Relaxed surfaces of AgSr2ScO4 (P4/mmm)

Miller indices refer to the conventional cell with roughly a = 4.0 Å, c = 8.2 Å. A slab's termination, or an adsorbate's site, needn't be the most stable one. Unless it was free, the lattice is the bulk crystal's, which may come from another functional.

A (102) slab (8 Ag, 32 O, 8 Sc and 16 Sr atoms), relaxed in r2SCAN with the first 26 atoms held:
64
Lattice="8.0201 0 0 4.01 11.5898 0 0 0 27.0932" pbc="T T F"
Sr 6.015 8.705 11.852
Sr 10.025 8.705 11.852
Ag 4.01 5.55 12.099
Ag 8.02 5.55 12.099
Sc 4.01 11.345 12.099
O 6.015 11.345 12.099
Sc 8.02 11.345 12.099
O 10.025 11.345 12.099
Sr 2.005 2.395 12.346
Sr 6.015 2.395 12.346
O 4.01 1.142 13.547
O 8.02 1.142 13.547
O 4.01 4.099 13.49
O 8.02 4.099 13.49
O 4.01 9.775 13.604
O 8.02 9.775 13.604
Sr 6.015 11.48 14.747
Sr 10.025 11.48 14.747
O 2.005 2.53 14.994
Sc 4.01 2.53 14.994
O 6.015 2.53 14.994
Sc 8.02 2.53 14.994
Ag 4.01 8.325 14.994
Ag 8.02 8.325 14.994
Sr 2.005 5.17 15.241
Sr 6.015 5.17 15.241
O 4.01 10.682 8.168
O 4.01 4.715 8.495
O 6.046 8.365 8.893
O 9.994 8.365 8.893
Sc 4.01 8.945 8.94
O 8.02 5.003 9.023
Sr 2.166 5.898 9.248
Sr 5.854 5.898 9.248
Sc 8.02 8.463 9.343
Ag 4.01 3.041 9.543
Sr 5.867 11.548 9.479
Sr 10.173 11.548 9.479
Ag 8.02 3.168 9.752
O 8.02 10.124 10.32
O 8.02 1.303 10.609
O 4.01 1.355 10.665
O 4.01 9.876 10.683
O 4.01 7.077 10.788
O 8.02 7.328 10.993
O 8.02 6.547 16.101
O 4.01 6.797 16.305
O 8.02 0.929 16.428
O 4.01 3.999 16.41
O 4.01 0.982 16.485
O 8.02 3.75 16.773
Ag 8.02 10.707 17.341
Sr 2.153 2.327 17.614
Sr 5.867 2.327 17.614
Ag 4.01 10.834 17.55
Sc 8.02 5.412 17.75
Sr 5.854 7.976 17.846
Sr 10.186 7.976 17.846
O 8.02 8.872 18.07
Sc 4.01 4.93 18.153
O 1.974 5.509 18.2
O 6.046 5.509 18.2
O 4.01 9.16 18.598
O 4.01 3.193 18.925

A (110) slab (4 Ag, 16 O, 4 Sc and 8 Sr atoms), relaxed in r2SCAN with the first 14 atoms held:
32
Lattice="5.671 0 0 0 8.3668 0 0 0 26.7421" pbc="T T F"
Ag 0 0 11.953
O 0 2.009 11.953
Sr 2.836 2.448 11.953
Sc 0 4.183 11.953
Sr 2.836 5.919 11.953
O 0 6.357 11.953
O 1.418 4.183 13.371
O 4.253 4.183 13.371
Ag 2.836 0 14.789
O 2.836 2.009 14.789
Sr 0 2.448 14.789
Sc 2.836 4.183 14.789
Sr 0 5.919 14.789
O 2.836 6.357 14.789
O 4.725 4.183 8.097
Sc 3.031 4.183 9.071
Ag 2.794 0 9.298
O 2.758 2.036 9.339
Sr 5.667 2.374 9.307
Sr 5.667 5.993 9.307
O 2.758 6.331 9.339
O 1.259 4.183 10.324
O 4.071 4.183 10.711
O 1.236 4.183 16.031
O 4.095 4.183 16.418
Ag 5.63 0 17.444
O 5.593 2.036 17.403
Sr 2.832 2.374 17.435
Sr 2.832 5.993 17.435
O 5.593 6.331 17.403
Sc 0.195 4.183 17.671
O 1.89 4.183 18.645

A (101) slab (3 Ag, 12 O, 3 Sc and 6 Sr atoms), relaxed in r2SCAN with the first 8 atoms held:
24
Lattice="4.01 0 0 0 9.2781 0 0 0 25.3089" pbc="T T F"
Sc 0 2.039 11.316
O 2.005 2.039 11.316
O 0 4 12.256
Sr 2.005 8.886 12.374
O 0 1.173 13.124
Ag 0 5.812 13.124
Sr 2.005 2.737 13.874
O 0 7.624 13.993
O 2.005 3.698 7.523
Sc 0 4.102 7.93
Sr 2.005 1.359 8.924
O 0 2.741 9.307
O 0 5.527 9.267
Ag 0 7.483 9.727
O 0 0.151 10.217
Sr 2.005 4.595 10.618
O 2.005 0.345 14.893
Sc 0 0.187 14.984
O 0 2.351 15.618
Ag 0 4.245 16.322
Sr 2.005 7.195 16.492
O 0 6.067 16.995
O 0 9.185 17.006
Sr 2.005 1.401 17.112

A (201) slab (12 Ag, 48 O, 12 Sc and 24 Sr atoms), relaxed in r2SCAN with the first 36 atoms held:
96
Lattice="8.0201 0 0 0 17.2073 0 0 0 27.0988" pbc="T T F"
O 0 9.156 11.497
O 4.01 9.156 11.497
Sr 2.005 0.979 11.6
Sr 6.015 0.979 11.6
O 0 2.666 12.004
O 4.01 2.666 12.004
Sc 0 11.27 12.004
O 2.005 11.27 12.004
Sc 4.01 11.27 12.004
O 6.015 11.27 12.004
Sr 2.005 4.354 12.408
Sr 6.015 4.354 12.408
O 0 13.384 12.511
O 4.01 13.384 12.511
Ag 0 15.338 12.979
Ag 4.01 15.338 12.979
O 0 0.085 13.447
O 4.01 0.085 13.447
Sr 2.005 9.115 13.549
Sr 6.015 9.115 13.549
Sc 0 2.199 13.954
O 2.005 2.199 13.954
Sc 4.01 2.199 13.954
O 6.015 2.199 13.954
O 0 10.803 13.954
O 4.01 10.803 13.954
Sr 2.005 12.49 14.358
Sr 6.015 12.49 14.358
O 0 4.313 14.46
O 4.01 4.313 14.46
Ag 0 6.267 14.929
Ag 4.01 6.267 14.929
O 0 8.222 15.397
O 4.01 8.222 15.397
Sr 2.005 0.045 15.499
Sr 6.015 0.045 15.499
Sr 2.005 1.955 7.918
O 0.237 3.741 8.036
O 3.773 3.741 8.036
O 6.015 12.038 7.968
O 2.005 12.052 7.963
Sc 0 12.523 8.262
Sc 4.01 12.523 8.262
Sr 6.015 4.753 8.447
Sr 2.005 5.215 8.864
O 4.02 14.2 9.259
O 8.01 14.2 9.259
Ag 0.138 16.22 9.387
Ag 3.872 16.22 9.387
O 0.35 0.994 9.606
O 3.66 0.994 9.606
Sr 6.015 10.056 9.845
Sr 2.005 10.052 9.855
O 0.003 11.463 9.893
O 4.007 11.463 9.893
Sc 4.014 3.002 9.989
Sc 8.016 3.002 9.989
O 6.015 3.05 10.067
O 2.005 3.234 10.172
O 4.088 5.268 10.49
O 7.942 5.268 10.49
Sr 2.005 13.596 10.742
Sr 6.015 13.606 10.736
Ag 4.07 7.208 10.961
Ag 7.96 7.208 10.961
O 2.005 10.417 15.844
O 6.015 10.448 15.846
O 4.127 1.569 15.887
O 7.903 1.569 15.887
Sc 0.004 10.158 15.953
Sc 4.006 10.158 15.953
O 0.056 12.649 16.104
O 3.954 12.649 16.104
Sr 2.005 3.563 16.335
Sr 6.015 3.595 16.263
Ag 4.072 14.532 16.743
Ag 7.958 14.532 16.743
O 4.303 16.413 17.352
O 7.727 16.413 17.352
O 2.005 1.23 17.768
Sc 0.015 1.485 17.844
Sc 3.995 1.485 17.844
O 4.025 3.445 17.804
O 8.005 3.445 17.804
Sr 2.005 11.823 17.794
Sr 6.015 11.771 17.819
Sr 6.015 8.198 17.935
Sr 2.005 8.223 17.962
O 4.012 10.42 17.977
O 8.018 10.42 17.977
Ag 4.022 5.396 18.305
Ag 8.008 5.396 18.305
O 6.015 1.184 18.439
O 4.011 7.32 18.703
O 8.019 7.32 18.703
Sr 6.015 16.207 18.887
